Relaxed structures: I41/amd Mg2NF(101) on P63/mmc LiO(0001)

3 cells of Mg2NF(101) on 8 of LiO(0001), with [1-3-1] along [41-50]; the film is strained by −0.5% and −0.7% in the plane and +0.5% along its normal. The learned potential PET-MAD placed the film on the substrate, for up to three pairs of terminations. DFT then relaxed up to 6 Å on each side of the interface, with the rest of the substrate held and the rest of the film rigid, and the same atoms of each slab alone.

The interface (30 F, 80 Li, 60 Mg, 30 N and 80 O atoms), relaxed in r2SCAN+rVV10:
280
Lattice="-7.7511 2.6851 0 -1.5502 -8.0552 0 0 0 51.2" pbc="T T F"
Li -3.131 -5.391 6.828
Li -4.681 -2.706 6.828
Li -6.231 -0.021 6.828
Li -0.031 -0.021 6.828
O -1.592 -6.294 7.403
O -3.142 -3.609 7.403
O -4.692 -0.923 7.403
O -6.243 1.762 7.403
O -4.583 -6.23 7.559
O -6.133 -3.545 7.559
O -7.683 -0.86 7.559
O -1.482 -0.86 7.559
Li -7.657 -4.419 8.089
Li -1.456 -4.419 8.089
Li -3.006 -1.734 8.089
Li -4.556 0.952 8.089
Li -3.183 -7.21 8.31
Li -4.733 -4.525 8.31
Li -6.284 -1.84 8.31
Li -7.834 0.845 8.31
O -1.576 -6.279 8.929
O -3.126 -3.594 8.929
O -4.676 -0.909 8.929
O -6.227 1.776 8.929
O -4.634 -6.256 9.084
O -6.184 -3.571 9.084
O -7.734 -0.886 9.084
O -1.533 -0.886 9.084
Li -9.292 -5.366 10.102
Li -6.214 -5.377 10.118
Li -3.091 -5.366 10.102
Li -7.764 -2.692 10.118
Li -4.641 -2.681 10.102
Li -1.563 -2.692 10.118
Li -6.191 0.004 10.102
Li -3.114 -0.007 10.118
O -3.1 -7.16 11.223
O -7.751 -4.475 11.223
O -4.651 -4.475 11.223
O -1.55 -4.475 11.223
O -6.201 -1.79 11.223
O -3.1 -1.79 11.223
O -7.751 0.895 11.223
O -4.651 0.895 11.223
Li -4.651 -6.265 11.992
Li -1.55 -6.265 11.992
Li -6.201 -3.58 11.992
Li -3.1 -3.58 11.992
Li -7.751 -0.895 11.992
Li -4.651 -0.895 11.992
Li -1.55 -0.895 11.992
Li -6.201 1.79 11.992
O -3.1 -7.16 12.762
O -7.751 -4.475 12.762
O -4.651 -4.475 12.762
O -1.55 -4.475 12.762
O -6.201 -1.79 12.762
O -3.1 -1.79 12.762
O -7.751 0.895 12.762
O -4.651 0.895 12.762
Li -6.201 -5.37 13.883
Li -3.1 -5.37 13.883
Li -7.751 -2.685 13.883
Li -4.651 -2.685 13.883
Li -1.55 -2.685 13.883
Li -6.201 0 13.883
Li -3.1 0 13.883
Li 0 0 13.883
O -4.651 -6.265 15.004
O -1.55 -6.265 15.004
O -6.201 -3.58 15.004
O -3.1 -3.58 15.004
O -7.751 -0.895 15.004
O -4.651 -0.895 15.004
O -1.55 -0.895 15.004
O -6.201 1.79 15.004
Li -3.1 -7.16 15.774
Li -7.751 -4.475 15.774
Li -4.651 -4.475 15.774
Li -1.55 -4.475 15.774
Li -6.201 -1.79 15.774
Li -3.1 -1.79 15.774
Li -7.751 0.895 15.774
Li -4.651 0.895 15.774
O -4.651 -6.265 16.543
O -1.55 -6.265 16.543
O -6.201 -3.58 16.543
O -3.1 -3.58 16.543
O -7.751 -0.895 16.543
O -4.651 -0.895 16.543
O -1.55 -0.895 16.543
O -6.201 1.79 16.543
Li -6.201 -5.37 17.664
Li -3.1 -5.37 17.664
Li -7.751 -2.685 17.664
Li -4.651 -2.685 17.664
Li -1.55 -2.685 17.664
Li -6.201 0 17.664
Li -3.1 0 17.664
Li 0 0 17.664
O -3.1 -7.16 18.785
O -7.751 -4.475 18.785
O -4.651 -4.475 18.785
O -1.55 -4.475 18.785
O -6.201 -1.79 18.785
O -3.1 -1.79 18.785
O -7.751 0.895 18.785
O -4.651 0.895 18.785
Li -4.651 -6.265 19.555
Li -1.55 -6.265 19.555
Li -6.201 -3.58 19.555
Li -3.1 -3.58 19.555
Li -7.751 -0.895 19.555
Li -4.651 -0.895 19.555
Li -1.55 -0.895 19.555
Li -6.201 1.79 19.555
O -3.109 -7.147 20.312
O -7.752 -4.473 20.306
O -4.651 -4.487 20.324
O -1.545 -4.475 20.304
O -6.198 -1.792 20.314
O -3.114 -1.818 20.306
O -7.744 0.893 20.303
O -4.657 0.898 20.328
Li -6.298 -5.347 21.401
Li -3.021 -5.332 21.363
Li -7.723 -2.675 21.384
Li -4.601 -2.707 21.495
Li -1.529 -2.533 21.499
Li -3.024 -0.249 21.527
Li -0.147 -0.098 21.472
Li -6.263 0.031 21.476
O -1.581 -6.264 22.439
O -6.218 -3.601 22.518
O -7.74 -0.955 22.494
O -1.551 -0.893 22.538
O -3.119 -3.647 22.586
O -6.218 1.783 22.595
O -4.596 -0.892 22.716
Li -1.574 -4.503 23.14
Li -7.836 -4.499 23.169
Li -6.099 -1.759 23.322
Li -2.999 -7.298 23.422
Li -4.63 -4.379 23.546
Li -7.881 0.989 23.532
O -4.679 -6.299 23.58
Li -2.868 -1.785 23.594
Li -4.793 0.84 23.551
O -1.554 -6.246 23.951
O -6.278 -3.527 24.033
O -7.672 -0.951 24.004
O -2.963 -3.651 24.098
O -6.243 1.908 24.114
O -4.451 -0.884 24.239
Li -7.829 -2.697 24.661
O -4.794 -6.032 25.085
Li -6.494 -5.073 25.064
Li -1.338 -3.127 25.089
O -1.44 -1.256 25.25
Li -2.941 0.024 25.242
Mg -3.3 -4.969 26.016
Mg -7.502 2.164 26.024
Mg -5.262 -1.326 26.12
F -4.398 -3.167 26.265
F -6.423 0.351 26.297
F -2.251 -6.741 26.393
N -7.327 -4.907 26.931
N -1.626 -4.006 26.934
Mg -2.393 -1.993 26.961
N -3.695 -0.399 27.105
Mg -4.503 1.474 27.084
Mg -8.241 -3.049 27.227
Mg -5.625 -3.91 27.679
Mg -7.679 -0.354 27.713
Mg -1.977 0.589 27.821
N -6.407 -1.995 27.925
N -4.332 -5.526 27.962
N -0.667 -1.079 28.018
Mg -8.27 -5.5 28.775
Mg -2.667 -4.514 28.756
Mg -4.688 -1.019 28.801
F -1.29 -6.194 28.997
F -3.281 -2.575 29.001
F -5.387 1.006 28.995
F -6.187 -4.23 29.868
F -8.203 -0.652 29.876
F -2.44 0.309 29.928
Mg -4.806 -5.806 29.999
Mg -6.864 -2.256 30
Mg -1.198 -1.382 30.014
N -3.105 -4.838 30.848
N -5.168 -1.274 30.846
N -7.234 2.303 30.845
Mg -1.797 -6.473 30.98
Mg -3.836 -2.889 30.993
Mg -5.906 0.684 30.985
Mg -7.093 -4.767 31.683
Mg -1.409 -3.872 31.683
Mg -3.476 -0.292 31.683
N -5.766 -6.388 31.828
N -7.833 -2.808 31.828
N -2.149 -1.913 31.828
Mg -4.075 -5.411 32.645
Mg -6.142 -1.831 32.645
Mg -0.457 -0.936 32.645
F -2.737 -7.026 32.794
F -4.804 -3.446 32.794
F -6.871 0.134 32.794
F -7.497 -5.001 33.748
F -1.813 -4.106 33.748
F -3.88 -0.526 33.748
Mg -8.234 -3.038 33.894
Mg -2.55 -2.143 33.894
Mg -4.617 1.437 33.894
N -4.475 -5.643 34.711
N -6.542 -2.063 34.711
N -0.857 -1.168 34.711
Mg -3.148 -7.263 34.855
Mg -5.215 -3.683 34.855
Mg -7.282 -0.103 34.855
Mg -8.467 -5.56 35.541
Mg -2.783 -4.665 35.541
Mg -4.849 -1.085 35.541
N -1.455 -6.286 35.685
N -3.522 -2.706 35.685
N -5.589 0.874 35.685
Mg -5.448 -6.204 36.502
Mg -7.515 -2.624 36.502
Mg -1.831 -1.729 36.502
F -6.177 -4.239 36.651
F -8.244 -0.659 36.651
F -2.56 0.236 36.651
F -3.186 -4.899 37.606
F -5.253 -1.319 37.606
F -7.32 2.261 37.606
Mg -1.856 -6.516 37.752
Mg -3.923 -2.936 37.752
Mg -5.99 0.644 37.752
N -5.848 -6.436 38.568
N -7.915 -2.856 38.568
N -2.231 -1.961 38.568
Mg -6.588 -4.476 38.712
Mg -0.904 -3.581 38.712
Mg -2.971 0 38.712
Mg -4.152 -5.456 39.384
Mg -6.219 -1.876 39.384
Mg -0.535 -0.981 39.384
N -2.83 -7.079 39.528
N -4.896 -3.499 39.528
N -6.963 0.081 39.528
Mg -8.893 -3.419 40.384
Mg -3.209 -2.524 40.384
Mg -5.276 1.056 40.384
F -7.59 -5.052 40.511
F -1.906 -4.157 40.511
F -3.973 -0.577 40.511
F -4.643 -5.739 41.399
F -6.71 -2.159 41.399
F -1.026 -1.264 41.399
Mg -3.291 -7.343 41.551
Mg -5.358 -3.763 41.551
Mg -7.425 -0.183 41.551
N -1.601 -6.369 42.475
N -3.668 -2.789 42.475
N -5.735 0.791 42.475
Mg -8.022 -5.302 42.694
Mg -2.338 -4.407 42.694
Mg -4.405 -0.827 42.694
Mg -5.538 -6.255 43.256
N -6.333 -4.328 43.335
Mg -7.605 -2.675 43.256
Mg -1.921 -1.78 43.256
N -8.4 -0.748 43.335
N -2.716 0.147 43.335
Mg -2.69 -6.998 44.11
Mg -4.757 -3.418 44.11
Mg -6.824 0.162 44.11
F -3.531 -5.093 44.402
F -5.598 -1.513 44.402
F -7.665 2.067 44.402

The strained slab of I41/amd Mg2NF(101) alone (30 F, 60 Mg and 30 N atoms), relaxed in r2SCAN+rVV10:
120
Lattice="-7.7511 2.6851 0 -1.5502 -8.0552 0 0 0 32" pbc="T T F"
F -2.435 -6.869 6.763
F -4.503 -3.289 6.763
F -6.569 0.291 6.762
Mg -3.253 -4.955 7.082
Mg -5.321 -1.373 7.081
Mg -7.386 2.205 7.082
N -7.353 -4.935 7.842
N -1.669 -4.04 7.842
N -3.736 -0.46 7.842
Mg -8.142 -3.003 7.939
Mg -2.457 -2.108 7.939
Mg -4.523 1.472 7.94
Mg -5.662 -3.958 8.486
Mg -7.73 -0.379 8.49
Mg -2.045 0.516 8.489
N -4.332 -5.577 8.719
N -6.399 -1.997 8.719
N -0.715 -1.103 8.719
Mg -8.319 -5.493 9.642
Mg -2.635 -4.598 9.642
Mg -4.702 -1.018 9.642
F -1.277 -6.201 9.787
F -3.344 -2.62 9.787
F -5.41 0.96 9.787
F -6.128 -4.228 10.661
F -8.196 -0.648 10.66
F -2.511 0.247 10.66
Mg -4.799 -5.847 10.806
Mg -6.865 -2.268 10.806
Mg -1.182 -1.372 10.807
N -3.109 -4.872 11.658
N -5.176 -1.292 11.658
N -7.243 2.288 11.658
Mg -1.782 -6.492 11.813
Mg -3.849 -2.912 11.813
Mg -5.916 0.668 11.813
Mg -7.097 -4.787 12.485
Mg -1.413 -3.892 12.485
Mg -3.48 -0.312 12.485
N -5.77 -6.408 12.629
N -7.837 -2.828 12.629
N -2.153 -1.933 12.629
Mg -4.078 -5.431 13.446
Mg -6.146 -1.851 13.446
Mg -0.461 -0.956 13.446
F -2.741 -7.046 13.595
F -4.808 -3.466 13.595
F -6.875 0.114 13.595
F -7.501 -5.021 14.55
F -1.817 -4.126 14.55
F -3.884 -0.546 14.55
Mg -8.238 -3.058 14.696
Mg -2.554 -2.163 14.696
Mg -4.621 1.417 14.696
N -4.479 -5.663 15.512
N -6.546 -2.083 15.512
N -0.861 -1.188 15.512
Mg -3.152 -7.283 15.656
Mg -5.219 -3.703 15.656
Mg -7.286 -0.123 15.656
Mg -8.471 -5.58 16.342
Mg -2.787 -4.685 16.342
Mg -4.853 -1.105 16.342
N -1.459 -6.306 16.487
N -3.526 -2.726 16.487
N -5.593 0.854 16.487
Mg -5.452 -6.224 17.303
Mg -7.519 -2.644 17.303
Mg -1.834 -1.749 17.303
F -6.181 -4.259 17.452
F -8.248 -0.679 17.452
F -2.564 0.216 17.452
F -3.19 -4.919 18.407
F -5.257 -1.339 18.407
F -7.324 2.241 18.407
Mg -1.86 -6.536 18.553
Mg -3.927 -2.956 18.553
Mg -5.994 0.624 18.553
N -5.852 -6.456 19.369
N -7.919 -2.876 19.369
N -2.235 -1.981 19.369
Mg -6.592 -4.496 19.514
Mg -0.908 -3.601 19.514
Mg -2.975 -0.021 19.514
Mg -4.156 -5.476 20.185
Mg -6.223 -1.896 20.185
Mg -0.539 -1.001 20.185
N -2.834 -7.099 20.33
N -4.9 -3.519 20.33
N -6.967 0.061 20.33
Mg -8.897 -3.439 21.185
Mg -3.213 -2.544 21.185
Mg -5.28 1.036 21.185
F -7.594 -5.072 21.312
F -1.91 -4.177 21.312
F -3.976 -0.597 21.312
F -4.647 -5.76 22.2
F -6.714 -2.179 22.2
F -1.03 -1.284 22.2
Mg -3.295 -7.364 22.352
Mg -5.362 -3.784 22.352
Mg -7.428 -0.203 22.352
N -1.605 -6.389 23.276
N -3.672 -2.809 23.276
N -5.739 0.771 23.276
Mg -8.026 -5.322 23.496
Mg -2.341 -4.427 23.496
Mg -4.408 -0.847 23.496
Mg -5.542 -6.275 24.057
N -6.337 -4.348 24.136
Mg -7.609 -2.695 24.057
Mg -1.925 -1.8 24.057
N -8.404 -0.768 24.136
N -2.72 0.127 24.136
Mg -2.694 -7.018 24.911
Mg -4.761 -3.438 24.911
Mg -6.828 0.142 24.911
F -3.535 -5.113 25.203
F -5.602 -1.533 25.203
F -7.669 2.047 25.203
